Relaxed point defects in Cu2HfTe3 (C2/m)

Each is one defect in a periodic cell, named by the atoms that it adds and removes. Nearby atoms may have rearranged, and its site needn't be the most stable one. Unless it was free, the lattice is the bulk crystal's, which may come from another functional.

One interstitial H atom (Cu16HHf8Te24, charge +1), loosely relaxed in HSE06:
49
Lattice="-0.9841 -8.1032 7.1773 0.9841 -8.1032 -7.1773 9.134 2.0258 7.0612" pbc="T T T"
Cu 1.829 -8.104 -6.153
Te 5.313 -6.082 -1.614
Te 1.884 -12.185 -1.357
Te 1.951 -8.174 -1.394
Te 1.868 -4.084 -1.355
Hf 7.23 -8.096 -0.425
H 0.173 -7.096 -0.137
Hf 2.996 -10.216 0.32
Hf 2.973 -6.077 0.321
Hf 2.931 -2.047 0.303
Cu 0.853 -12.154 1.017
Cu 0.814 -8.084 0.99
Cu 0.842 -4.06 1.023
Te 8.29 -6.087 1.24
Te 4.848 -12.218 1.515
Te 4.861 -8.147 1.494
Te 4.852 -4.089 1.492
Te 1.343 -14.173 2.539
Te 1.343 -10.094 2.495
Te 1.369 -6.072 2.539
Te 1.348 -2.023 2.532
Cu 3.882 -14.237 3.013
Cu 3.898 -10.153 3.005
Cu 3.911 -6.118 3.007
Cu 3.895 -2.056 2.988
Cu 5.3 0.008 4.049
Cu 5.266 -12.158 4.071
Cu 5.288 -8.103 4.058
Cu 5.244 -4.063 4.057
Te 7.813 -12.172 4.525
Te 7.791 -4.073 4.524
Te 7.835 -0.019 4.531
Te 7.836 -8.106 4.551
Te 4.329 -2.008 5.547
Te 4.316 -10.131 5.56
Te 4.325 -6.079 5.571
Te 0.885 -8.138 5.826
Cu 8.334 -10.145 6.036
Cu 8.382 -6.073 6.043
Cu 8.317 -2.048 6.039
Hf 6.242 -12.163 6.756
Hf 6.208 -8.15 6.751
Hf 6.196 -4.031 6.751
Hf 1.946 -6.115 7.487
Te 7.311 -10.136 8.415
Te 7.261 -6.124 8.436
Te 7.294 -2.033 8.416
Te 3.867 -8.144 8.675
Cu 7.343 -6.086 13.217

One interstitial H atom (Cu16HHf8Te24, atomic moments summing to 0.7 μB), loosely relaxed in HSE06:
49
Lattice="-0.9841 -8.1032 7.1773 0.9841 -8.1032 -7.1773 9.134 2.0258 7.0612" pbc="T T T"
Cu 1.833 -8.113 -6.136
Te 5.294 -6.08 -1.598
Te 1.804 -12.168 -1.501
Te 1.884 -8.184 -1.318
Te 1.875 -4.08 -1.344
Hf 7.199 -8.115 -0.411
Hf 2.915 -10.304 0.343
Hf 2.932 -6.125 0.303
Hf 2.921 -2.025 0.304
Cu 0.854 -8.105 1.03
Cu 0.854 -4.055 1.026
Cu 0.768 -12.158 1.095
H 2.429 -12.164 1.112
Te 8.278 -6.097 1.26
Te 4.808 -8.166 1.5
Te 4.83 -4.082 1.5
Te 4.925 -12.194 1.556
Te 1.353 -6.074 2.538
Te 1.346 -2.027 2.55
Te 1.316 -14.235 2.6
Te 1.329 -10.069 2.593
Cu 3.875 -14.192 3.02
Cu 3.882 -10.182 3.029
Cu 3.898 -6.105 3.003
Cu 3.894 -2.05 3.008
Cu 5.252 -12.149 4.116
Cu 5.241 -8.096 4.061
Cu 5.287 -4.045 4.055
Cu 5.252 0.001 4.056
Te 7.79 -8.133 4.539
Te 7.839 -4.084 4.52
Te 7.799 -0.021 4.54
Te 7.799 -12.186 4.56
Te 4.318 -10.111 5.592
Te 4.309 -6.048 5.576
Te 4.32 -2.034 5.581
Te 0.88 -8.056 5.863
Cu 8.342 -6.108 6.039
Cu 8.331 -2.044 6.034
Cu 8.318 -10.144 6.067
Hf 6.257 -4.053 6.741
Hf 6.217 -12.177 6.785
Hf 6.208 -8.076 6.759
Hf 1.918 -5.947 7.516
Te 7.272 -10.128 8.434
Te 7.304 -6.079 8.416
Te 7.309 -2.034 8.413
Te 3.825 -8.114 8.67
Cu 7.336 -6.103 13.234

One interstitial H atom (Cu16HHf8Te24, charge -1), relaxed in HSE06:
49
Lattice="-0.9841 -8.1032 7.1773 0.9841 -8.1032 -7.1773 9.134 2.0258 7.0612" pbc="T T T"
Cu 1.846 -8.09 -6.116
Te 5.294 -6.083 -1.589
Te 1.753 -12.165 -1.513
Te 1.875 -4.07 -1.351
Te 1.892 -8.229 -1.31
Hf 7.195 -8.108 -0.41
Hf 2.92 -6.143 0.293
Hf 2.906 -2.002 0.292
Hf 2.937 -10.418 0.368
H 2.541 -12.174 1.032
Cu 0.88 -8.127 1.038
Cu 0.866 -4.055 1.025
Cu 0.665 -12.148 1.095
Te 8.27 -6.099 1.263
Te 4.804 -8.174 1.498
Te 4.816 -4.083 1.494
Te 5.02 -12.188 1.578
Te 1.353 -6.086 2.529
Te 1.352 -2.019 2.539
Te 1.324 -14.19 2.606
Te 1.332 -10.108 2.602
Cu 3.877 -14.176 3.031
Cu 3.881 -10.195 3.033
Cu 3.9 -6.108 2.994
Cu 3.901 -2.048 3
Cu 5.302 -4.047 4.043
Cu 5.249 -0.002 4.048
Cu 5.257 -12.154 4.129
Cu 5.233 -8.1 4.055
Te 7.775 -8.143 4.54
Te 7.857 -4.088 4.518
Te 7.796 -0.01 4.544
Te 7.795 -12.185 4.564
Te 4.3 -10.112 5.589
Te 4.31 -6.039 5.57
Te 4.329 -2.045 5.574
Te 0.875 -8.008 5.883
Cu 8.362 -6.12 6.034
Cu 8.338 -2.039 6.03
Cu 8.257 -10.15 6.083
Hf 6.278 -4.064 6.732
Hf 6.2 -12.174 6.791
Hf 6.189 -8.082 6.759
Hf 1.939 -5.831 7.544
Te 7.188 -10.13 8.445
Te 7.321 -6.09 8.409
Te 7.318 -2.033 8.409
Te 3.805 -8.093 8.665
Cu 7.346 -6.093 13.249
